Relaxed crystal structures

RhSb (Pnma), relaxed in PBEsol:
{"group": "Pnma", "cell": {"a": 5.974, "b": 3.866, "c": 6.313}, "sites": [["Rh", "4c", 0.0075, 0.25, 0.193], ["Sb", "4c", 0.1955, 0.25, 0.5922]]}

RhSn (Pnma), relaxed in PBEsol:
{"group": "Pnma", "cell": {"a": 5.799, "b": 3.94, "c": 6.416}, "sites": [["Rh", "4c", 0.0112, 0.25, 0.2115], ["Sn", "4c", 0.2045, 0.25, 0.5935]]}
